Relaxed structures from a DFT study of Ti(cyclo[CCHCHCHCH])(CH3)2Cp adsorbed on Al-terminated Al3Ti(110)

They can include metastable forms and reference structures, such as a clean host or a free molecule. Learned potentials proposed many of the starting structures, and made any amorphous part.

A slab (Al88C12H15Ti25), relaxed in rev-vdW-DF2 with the first 64 atoms held:
140
Lattice="13.8447 0 0 -3.1364 13.4847 0 0 0 27.5" pbc="T T F"
Al 2.4 0.843 6
Al 9.322 0.843 6
Al 0.277 2.528 6
Al 7.2 2.528 6
Al 5.077 4.214 6
Al 11.999 4.214 6
Al 2.954 5.9 6
Al 9.877 5.9 6
Al 0.832 7.585 6
Al 7.754 7.585 6
Al -1.291 9.271 6
Al 5.631 9.271 6
Al 3.509 10.956 6
Al 10.431 10.956 6
Al 1.386 12.642 6
Al 8.309 12.642 6
Al 0 0 7.355
Ti 6.922 0 7.355
Al 4.8 1.686 7.355
Ti 11.722 1.686 7.355
Ti 2.677 3.371 7.355
Al 9.599 3.371 7.355
Al 0.554 5.057 7.355
Ti 7.477 5.057 7.355
Ti -1.568 6.742 7.355
Al 5.354 6.742 7.355
Ti 3.232 8.428 7.355
Al 10.154 8.428 7.355
Al 1.109 10.114 7.355
Ti 8.031 10.114 7.355
Ti -1.014 11.799 7.355
Al 5.909 11.799 7.355
Al 2.4 0.843 8.71
Al 9.322 0.843 8.71
Al 0.277 2.528 8.71
Al 7.2 2.528 8.71
Al 5.077 4.214 8.71
Al 11.999 4.214 8.71
Al 2.954 5.9 8.71
Al 9.877 5.9 8.71
Al 0.832 7.585 8.71
Al 7.754 7.585 8.71
Al -1.291 9.271 8.71
Al 5.631 9.271 8.71
Al 3.509 10.956 8.71
Al 10.431 10.956 8.71
Al 1.386 12.642 8.71
Al 8.309 12.642 8.71
Ti 0 0 10.066
Al 6.922 0 10.066
Ti 4.8 1.686 10.066
Al 11.722 1.686 10.066
Al 2.677 3.371 10.066
Ti 9.599 3.371 10.066
Ti 0.554 5.057 10.066
Al 7.477 5.057 10.066
Al -1.568 6.742 10.066
Ti 5.354 6.742 10.066
Al 3.232 8.428 10.066
Ti 10.154 8.428 10.066
Ti 1.109 10.114 10.066
Al 8.031 10.114 10.066
Al -1.014 11.799 10.066
Ti 5.909 11.799 10.066
Al 2.399 0.841 11.417
Al 9.324 0.846 11.414
Al 0.277 2.524 11.41
Al 7.201 2.53 11.414
Al 5.072 4.215 11.423
Al 11.995 4.213 11.412
Al 2.944 5.898 11.405
Al 9.874 5.898 11.415
Al 7.755 7.585 11.416
Al -1.292 9.266 11.404
Al 5.634 9.274 11.408
Al 3.51 10.958 11.408
Al 10.432 10.958 11.415
Al 1.386 12.643 11.414
Al 8.311 12.645 11.413
Al 0.837 7.572 11.461
Ti 3.26 8.455 12.727
Ti 6.926 0.002 12.779
Ti 11.727 1.692 12.789
Ti 2.677 3.363 12.772
Ti 7.473 5.058 12.787
Ti 12.262 6.741 12.765
Ti 8.033 10.118 12.779
Ti -1.01 11.795 12.785
Al 0.548 5.056 12.883
Al 4.802 1.68 12.962
Al 9.597 3.375 12.969
Al 5.348 6.75 12.986
Al 10.144 8.426 12.957
Al 1.112 10.086 12.993
Al 5.915 11.807 12.956
Al -3.133 13.482 12.964
Al -1.313 9.27 14.039
Al 2.404 0.843 14.066
Al 9.324 0.846 14.064
Al 0.281 2.531 14.056
Al 7.2 2.524 14.064
Al 5.079 4.2 14.073
Al 12.004 4.228 14.063
Al 2.952 5.851 14.078
Al 9.877 5.904 14.065
Al 7.754 7.587 14.066
Al 5.642 9.282 14.052
Al 3.518 10.963 14.051
Al 10.426 10.956 14.065
Al 1.389 12.637 14.06
Al 8.311 12.646 14.063
Al 0.764 7.563 14.186
C 1.769 6.729 15.772
H 1.412 9.868 16.122
H 3.493 8.119 16.181
H 0.537 4.908 16.257
C 1.372 5.552 16.524
H -1.312 6.944 16.541
C 2.934 7.233 16.478
H -1.063 9.589 17.15
C 1.17 9.691 17.169
C 2.241 5.369 17.611
C 3.201 6.418 17.594
C -0.99 6.779 17.584
C -0.131 9.554 17.71
H -1.036 5.696 17.784
Ti 1.028 7.459 17.961
H 12.14 7.288 18.249
C 2.103 9.559 18.235
H 3.185 9.621 18.151
H 2.195 4.566 18.341
H 4.002 6.562 18.317
C -0.005 9.334 19.101
C 1.373 9.342 19.428
H 0.725 5.495 19.821
H -0.82 9.137 19.791
C 1.041 6.544 19.925
H 2.039 6.554 20.393
H 1.795 9.181 20.416
H 0.34 7.053 20.601

A slab (Al88C12H15Ti25), relaxed in rev-vdW-DF2 with the first 64 atoms held:
140
Lattice="13.8447 0 0 -3.1364 13.4847 0 0 0 27.5" pbc="T T F"
Al 2.4 0.843 6
Al 9.322 0.843 6
Al 0.277 2.528 6
Al 7.2 2.528 6
Al 5.077 4.214 6
Al 11.999 4.214 6
Al 2.954 5.9 6
Al 9.877 5.9 6
Al 0.832 7.585 6
Al 7.754 7.585 6
Al -1.291 9.271 6
Al 5.631 9.271 6
Al 3.509 10.956 6
Al 10.431 10.956 6
Al 1.386 12.642 6
Al 8.309 12.642 6
Al 0 0 7.355
Ti 6.922 0 7.355
Al 4.8 1.686 7.355
Ti 11.722 1.686 7.355
Ti 2.677 3.371 7.355
Al 9.599 3.371 7.355
Al 0.554 5.057 7.355
Ti 7.477 5.057 7.355
Ti -1.568 6.742 7.355
Al 5.354 6.742 7.355
Ti 3.232 8.428 7.355
Al 10.154 8.428 7.355
Al 1.109 10.114 7.355
Ti 8.031 10.114 7.355
Ti -1.014 11.799 7.355
Al 5.909 11.799 7.355
Al 2.4 0.843 8.71
Al 9.322 0.843 8.71
Al 0.277 2.528 8.71
Al 7.2 2.528 8.71
Al 5.077 4.214 8.71
Al 11.999 4.214 8.71
Al 2.954 5.9 8.71
Al 9.877 5.9 8.71
Al 0.832 7.585 8.71
Al 7.754 7.585 8.71
Al -1.291 9.271 8.71
Al 5.631 9.271 8.71
Al 3.509 10.956 8.71
Al 10.431 10.956 8.71
Al 1.386 12.642 8.71
Al 8.309 12.642 8.71
Ti 0 0 10.066
Al 6.922 0 10.066
Ti 4.8 1.686 10.066
Al 11.722 1.686 10.066
Al 2.677 3.371 10.066
Ti 9.599 3.371 10.066
Ti 0.554 5.057 10.066
Al 7.477 5.057 10.066
Al -1.568 6.742 10.066
Ti 5.354 6.742 10.066
Al 3.232 8.428 10.066
Ti 10.154 8.428 10.066
Ti 1.109 10.114 10.066
Al 8.031 10.114 10.066
Al -1.014 11.799 10.066
Ti 5.909 11.799 10.066
Al 2.4 0.844 11.415
Al 9.322 0.84 11.411
Al 0.272 2.529 11.423
Al 7.195 2.529 11.413
Al 5.074 4.213 11.416
Al 11.99 4.212 11.405
Al 2.955 5.899 11.416
Al 0.833 7.588 11.407
Al 7.753 7.581 11.401
Al -1.29 9.273 11.41
Al 5.631 9.272 11.415
Al 3.51 10.959 11.414
Al 10.431 10.958 11.415
Al 1.387 12.645 11.414
Al 8.307 12.64 11.417
Al 9.881 5.886 11.456
Ti -1.541 6.768 12.726
Ti 6.926 0.006 12.789
Ti 11.722 1.679 12.774
Ti 2.673 3.372 12.786
Ti 7.464 5.059 12.769
Ti 3.232 8.432 12.779
Ti 8.033 10.111 12.783
Ti -1.013 11.798 12.782
Al 9.592 3.372 12.884
Al 4.796 1.689 12.966
Al 0.546 5.062 12.985
Al 5.345 6.742 12.96
Al 10.161 8.408 12.989
Al 1.113 10.119 12.961
Al 5.911 11.798 12.964
Al -3.135 13.479 12.963
Al 7.735 7.593 14.033
Al 2.399 0.837 14.064
Al 9.327 0.848 14.059
Al 0.28 2.514 14.072
Al 7.202 2.54 14.059
Al 5.073 4.217 14.063
Al 11.995 4.162 14.082
Al 2.953 5.902 14.067
Al 0.84 7.595 14.051
Al -1.289 9.27 14.061
Al 5.625 9.273 14.065
Al 3.51 10.96 14.063
Al 10.431 10.951 14.064
Al 1.386 12.644 14.064
Al 8.311 12.642 14.066
Al 9.825 5.894 14.175
C 10.79 5.035 15.77
H -1.226 6.305 16.141
H 10.255 8.113 16.223
H 9.418 3.342 16.312
H 7.588 5.138 16.412
C 11.995 5.474 16.463
C 10.307 3.924 16.555
H 7.767 7.734 17.109
C 10.594 7.915 17.256
H 11.688 8.049 17.284
C 7.844 5.517 17.401
C 12.2 4.673 17.601
C 11.148 3.718 17.662
C 7.927 6.883 17.768
Ti 10.121 5.911 17.927
H 10.13 8.666 17.913
H -0.824 4.76 18.307
H 11.021 2.961 18.434
H 8.176 3.653 18.6
C 8.153 4.738 18.552
C 8.293 6.948 19.132
H 12.237 6.592 19.504
C 8.428 5.626 19.619
H 8.49 7.857 19.695
C 11.231 6.229 19.763
H 11.343 5.31 20.363
H 10.736 6.987 20.386
H 8.721 5.344 20.626

A slab (Al88C12H15Ti25), relaxed in rev-vdW-DF2 with the first 64 atoms held:
140
Lattice="13.8447 0 0 -3.1364 13.4847 0 0 0 27.5" pbc="T T F"
Al 2.4 0.843 6
Al 9.322 0.843 6
Al 0.277 2.528 6
Al 7.2 2.528 6
Al 5.077 4.214 6
Al 11.999 4.214 6
Al 2.954 5.9 6
Al 9.877 5.9 6
Al 0.832 7.585 6
Al 7.754 7.585 6
Al -1.291 9.271 6
Al 5.631 9.271 6
Al 3.509 10.956 6
Al 10.431 10.956 6
Al 1.386 12.642 6
Al 8.309 12.642 6
Al 0 0 7.355
Ti 6.922 0 7.355
Al 4.8 1.686 7.355
Ti 11.722 1.686 7.355
Ti 2.677 3.371 7.355
Al 9.599 3.371 7.355
Al 0.554 5.057 7.355
Ti 7.477 5.057 7.355
Ti -1.568 6.742 7.355
Al 5.354 6.742 7.355
Ti 3.232 8.428 7.355
Al 10.154 8.428 7.355
Al 1.109 10.114 7.355
Ti 8.031 10.114 7.355
Ti -1.014 11.799 7.355
Al 5.909 11.799 7.355
Al 2.4 0.843 8.71
Al 9.322 0.843 8.71
Al 0.277 2.528 8.71
Al 7.2 2.528 8.71
Al 5.077 4.214 8.71
Al 11.999 4.214 8.71
Al 2.954 5.9 8.71
Al 9.877 5.9 8.71
Al 0.832 7.585 8.71
Al 7.754 7.585 8.71
Al -1.291 9.271 8.71
Al 5.631 9.271 8.71
Al 3.509 10.956 8.71
Al 10.431 10.956 8.71
Al 1.386 12.642 8.71
Al 8.309 12.642 8.71
Ti 0 0 10.066
Al 6.922 0 10.066
Ti 4.8 1.686 10.066
Al 11.722 1.686 10.066
Al 2.677 3.371 10.066
Ti 9.599 3.371 10.066
Ti 0.554 5.057 10.066
Al 7.477 5.057 10.066
Al -1.568 6.742 10.066
Ti 5.354 6.742 10.066
Al 3.232 8.428 10.066
Ti 10.154 8.428 10.066
Ti 1.109 10.114 10.066
Al 8.031 10.114 10.066
Al -1.014 11.799 10.066
Ti 5.909 11.799 10.066
Al 2.399 0.842 11.415
Al 9.322 0.846 11.411
Al 0.276 2.526 11.414
Al 7.2 2.53 11.417
Al 5.077 4.212 11.415
Al 11.998 4.211 11.414
Al 2.953 5.898 11.41
Al 9.876 5.898 11.415
Al 0.83 7.582 11.408
Al 7.755 7.589 11.401
Al -1.292 9.271 11.416
Al 3.518 10.959 11.405
Al 10.434 10.958 11.416
Al 1.391 12.642 11.422
Al 8.313 12.642 11.413
Al 5.627 9.284 11.456
Ti 3.204 8.402 12.726
Ti 6.922 0.007 12.773
Ti 11.718 1.679 12.789
Ti 2.676 3.372 12.782
Ti 7.474 5.059 12.783
Ti 12.276 6.739 12.78
Ti 8.043 10.112 12.769
Ti -1.01 11.799 12.786
Al 5.915 11.798 12.884
Al 4.798 1.692 12.962
Al 9.597 3.372 12.964
Al 0.551 5.051 12.961
Al 5.346 6.762 12.99
Al 10.163 8.428 12.96
Al 1.117 10.108 12.984
Al -3.133 13.481 12.966
Al 7.772 7.577 14.033
Al 2.4 0.849 14.065
Al 9.317 0.837 14.059
Al 0.277 2.526 14.064
Al 7.196 2.528 14.066
Al 5.076 4.219 14.064
Al 11.998 4.21 14.063
Al 2.951 5.901 14.063
Al 9.883 5.897 14.065
Al 0.824 7.576 14.051
Al -1.29 9.269 14.067
Al 3.512 11.008 14.082
Al 10.434 10.953 14.063
Al 8.306 12.63 14.059
Al 1.384 12.657 14.072
Al 5.681 9.274 14.176
C 4.732 10.145 15.773
H 2.874 8.915 16.14
H 5.159 7.066 16.246
H 6.134 11.812 16.312
H 7.916 9.961 16.411
C 3.512 9.736 16.46
C 5.231 11.251 16.552
H 7.664 7.375 17.127
H 3.741 7.167 17.323
C 4.837 7.272 17.283
C 7.652 9.595 17.403
C 3.315 10.551 17.59
C 4.386 11.483 17.652
C 7.53 8.236 17.78
H 5.289 6.511 17.936
Ti 5.365 9.269 17.937
H 2.488 10.486 18.291
H 4.524 12.244 18.418
C 7.367 10.391 18.548
H 7.375 11.477 18.588
C 7.166 8.191 19.146
H 3.232 8.671 19.527
C 7.069 9.52 19.623
H 6.943 7.293 19.715
C 4.25 9.007 19.779
H 4.724 8.243 20.41
H 4.167 9.936 20.367
H 6.787 9.818 20.628

A slab (Al88C12H15Ti25), relaxed in rev-vdW-DF2 with the first 64 atoms held:
140
Lattice="13.8447 0 0 -3.1364 13.4847 0 0 0 27.5" pbc="T T F"
Al 2.4 0.843 6
Al 9.322 0.843 6
Al 0.277 2.528 6
Al 7.2 2.528 6
Al 5.077 4.214 6
Al 11.999 4.214 6
Al 2.954 5.9 6
Al 9.877 5.9 6
Al 0.832 7.585 6
Al 7.754 7.585 6
Al -1.291 9.271 6
Al 5.631 9.271 6
Al 3.509 10.956 6
Al 10.431 10.956 6
Al 1.386 12.642 6
Al 8.309 12.642 6
Al 0 0 7.355
Ti 6.922 0 7.355
Al 4.8 1.686 7.355
Ti 11.722 1.686 7.355
Ti 2.677 3.371 7.355
Al 9.599 3.371 7.355
Al 0.554 5.057 7.355
Ti 7.477 5.057 7.355
Ti -1.568 6.742 7.355
Al 5.354 6.742 7.355
Ti 3.232 8.428 7.355
Al 10.154 8.428 7.355
Al 1.109 10.114 7.355
Ti 8.031 10.114 7.355
Ti -1.014 11.799 7.355
Al 5.909 11.799 7.355
Al 2.4 0.843 8.71
Al 9.322 0.843 8.71
Al 0.277 2.528 8.71
Al 7.2 2.528 8.71
Al 5.077 4.214 8.71
Al 11.999 4.214 8.71
Al 2.954 5.9 8.71
Al 9.877 5.9 8.71
Al 0.832 7.585 8.71
Al 7.754 7.585 8.71
Al -1.291 9.271 8.71
Al 5.631 9.271 8.71
Al 3.509 10.956 8.71
Al 10.431 10.956 8.71
Al 1.386 12.642 8.71
Al 8.309 12.642 8.71
Ti 0 0 10.066
Al 6.922 0 10.066
Ti 4.8 1.686 10.066
Al 11.722 1.686 10.066
Al 2.677 3.371 10.066
Ti 9.599 3.371 10.066
Ti 0.554 5.057 10.066
Al 7.477 5.057 10.066
Al -1.568 6.742 10.066
Ti 5.354 6.742 10.066
Al 3.232 8.428 10.066
Ti 10.154 8.428 10.066
Ti 1.109 10.114 10.066
Al 8.031 10.114 10.066
Al -1.014 11.799 10.066
Ti 5.909 11.799 10.066
Al 2.401 0.843 11.414
Al 9.324 0.833 11.405
Al 0.279 2.531 11.408
Al 7.202 2.524 11.423
Al 5.079 4.216 11.415
Al 12.002 4.217 11.408
Al 2.957 5.902 11.414
Al 9.876 5.9 11.416
Al 0.834 7.588 11.413
Al 7.753 7.582 11.416
Al -1.289 9.272 11.415
Al 5.632 9.266 11.413
Al 3.505 10.955 11.41
Al 10.427 10.954 11.404
Al 1.384 12.641 11.417
Al 8.295 12.644 11.461
Ti 11.743 1.719 12.727
Ti 2.678 3.375 12.779
Ti 7.479 5.054 12.787
Ti -1.564 6.745 12.779
Ti 3.237 8.434 12.789
Ti 8.033 10.1 12.766
Ti -1.018 11.802 12.785
Ti 3.779 13.483 12.772
Al 5.91 11.793 12.884
Al 4.794 1.687 12.962
Al 9.609 3.367 12.985
Al 0.561 5.066 12.956
Al 5.359 6.742 12.969
Al 10.155 8.418 12.957
Al 1.106 10.116 12.964
Al 10.682 13.482 12.991
Al 0.282 2.539 14.05
Al 10.435 10.934 14.04
Al 2.395 0.844 14.06
Al 9.276 0.83 14.08
Al 7.186 2.528 14.073
Al 5.073 4.213 14.064
Al 12.008 4.227 14.051
Al 2.957 5.902 14.064
Al 9.878 5.9 14.066
Al 0.835 7.589 14.063
Al 7.759 7.587 14.066
Al -1.29 9.266 14.065
Al 5.644 9.279 14.063
Al 3.511 10.961 14.057
Al 1.386 12.646 14.066
Al 8.303 12.572 14.187
C 7.265 13.364 15.774
H 13.537 0.242 16.099
H 11.348 1.886 16.165
H 5.788 11.742 16.275
C 10.618 1.137 16.469
C 6.217 12.708 16.534
H 8.185 10.419 16.585
H 10.701 11.272 17.17
C 10.291 13.47 17.151
C 8.972 0.034 17.613
C 9.765 1.215 17.585
C 7.955 10.71 17.624
C 10.458 12.181 17.715
H 6.912 10.42 17.832
Ti 8.155 12.837 17.967
H 12.907 1.949 18.1
C 13.092 0.883 18.204
H 9.717 2.034 18.301
H 8.617 10.143 18.295
H 5.068 13.29 18.347
C 10.222 12.28 19.106
C 13.054 0.144 19.41
H 10.219 11.453 19.811
H 6.325 12.125 19.852
C 7.273 12.676 19.94
H 10.193 0.175 20.389
H 12.807 0.536 20.392
H 7.934 12.125 20.623
